Relaxed structures: I4/mmm In(101) on R-3m Sb(0001)

7 cells of In(101) on 4 of Sb(0001), with [12-1] along [1-210]; the film is strained by −1.0% and −1.7% in the plane and +2.4% along its normal. The learned potential PET-MAD placed the film on the substrate, for up to three pairs of terminations. DFT then relaxed up to 6 Å on each side of the interface, with the rest of the substrate held and the rest of the film rigid, and the same atoms of each slab alone.

The interface (In35Sb32), relaxed in r2SCAN+rVV10:
67
Lattice="8.6593 0 0 -4.3296 7.4992 0 0 0 40.32" pbc="T T F"
Sb 0.001 0.005 6.907
Sb 4.33 0.005 6.907
Sb -2.164 3.755 6.907
Sb 2.166 3.755 6.907
Sb 2.168 1.255 8.408
Sb 6.497 1.255 8.408
Sb 0.003 5.004 8.408
Sb 4.332 5.004 8.408
Sb 0.005 2.503 10.728
Sb 4.335 2.503 10.728
Sb -2.16 6.253 10.728
Sb 2.17 6.253 10.728
Sb 0 0 12.217
Sb 4.33 0 12.217
Sb -2.165 3.75 12.217
Sb 2.165 3.75 12.217
Sb 2.165 1.25 14.479
Sb 6.494 1.25 14.479
Sb 0 4.999 14.479
Sb 4.33 4.999 14.479
Sb -0.013 2.514 15.987
Sb 4.315 2.514 16.011
Sb -2.197 6.262 16.012
Sb 2.144 6.257 16.009
Sb 0.04 0.015 18.207
Sb 4.349 0.011 18.227
Sb -2.13 3.737 18.224
Sb 2.144 3.745 18.222
Sb 4.333 5.01 19.662
Sb 2.173 1.252 19.801
Sb 6.483 1.259 19.792
Sb 0.004 5.037 19.811
In 1.532 6.12 22.545
In -0.35 0.737 22.592
In 5.096 1.851 22.575
In 2.087 2.946 22.637
In -1.029 3.882 22.65
In -1.601 7.08 22.57
In 4.578 5.052 22.699
In 6.22 0.616 25.263
In 3.117 1.585 25.287
In 0.061 2.688 25.347
In 2.512 4.901 25.346
In -0.542 5.879 25.27
In 5.573 3.784 25.373
In -3.662 6.996 25.355
In 4.117 0.367 28.005
In 1.024 1.438 28.005
In 6.591 2.51 28.005
In 3.498 3.581 28.005
In 0.405 4.652 28.005
In -2.687 5.723 28.005
In 2.88 6.795 28.005
In 2.25 0.015 30.692
In 7.817 1.086 30.692
In 4.724 2.158 30.692
In 1.632 3.229 30.692
In -1.461 4.3 30.692
In 4.106 5.372 30.692
In 1.013 6.443 30.692
In 5.959 0.742 33.428
In 2.867 1.813 33.428
In -0.226 2.885 33.428
In 5.341 3.956 33.428
In 2.248 5.027 33.428
In -0.844 6.098 33.428
In -3.937 7.17 33.428

The strained slab of I4/mmm In(101) alone (In35), relaxed in r2SCAN+rVV10:
35
Lattice="8.6593 0 0 -4.3296 7.4992 0 0 0 24" pbc="T T F"
In -0.269 0.753 6.651
In 5.298 1.824 6.651
In 2.205 2.896 6.651
In -0.887 3.967 6.651
In 4.68 5.038 6.651
In 1.587 6.11 6.651
In -1.506 7.181 6.651
In 6.423 0.488 9.334
In 3.331 1.56 9.334
In 0.238 2.631 9.334
In 5.805 3.702 9.334
In 2.712 4.773 9.334
In -0.38 5.845 9.334
In -3.473 6.916 9.334
In 4.509 0.175 11.993
In 1.416 1.246 11.993
In 6.983 2.318 11.993
In 3.89 3.389 11.993
In 0.798 4.46 11.993
In -2.295 5.532 11.993
In 3.272 6.603 11.993
In -0.45 0.894 14.68
In 5.117 1.966 14.68
In 2.024 3.037 14.68
In -1.069 4.108 14.68
In 4.498 5.18 14.68
In 1.405 6.251 14.68
In -1.687 7.322 14.68
In 6.352 0.55 17.416
In 3.259 1.621 17.416
In 0.166 2.693 17.416
In 5.733 3.764 17.416
In 2.641 4.835 17.416
In -0.452 5.907 17.416
In -3.545 6.978 17.416
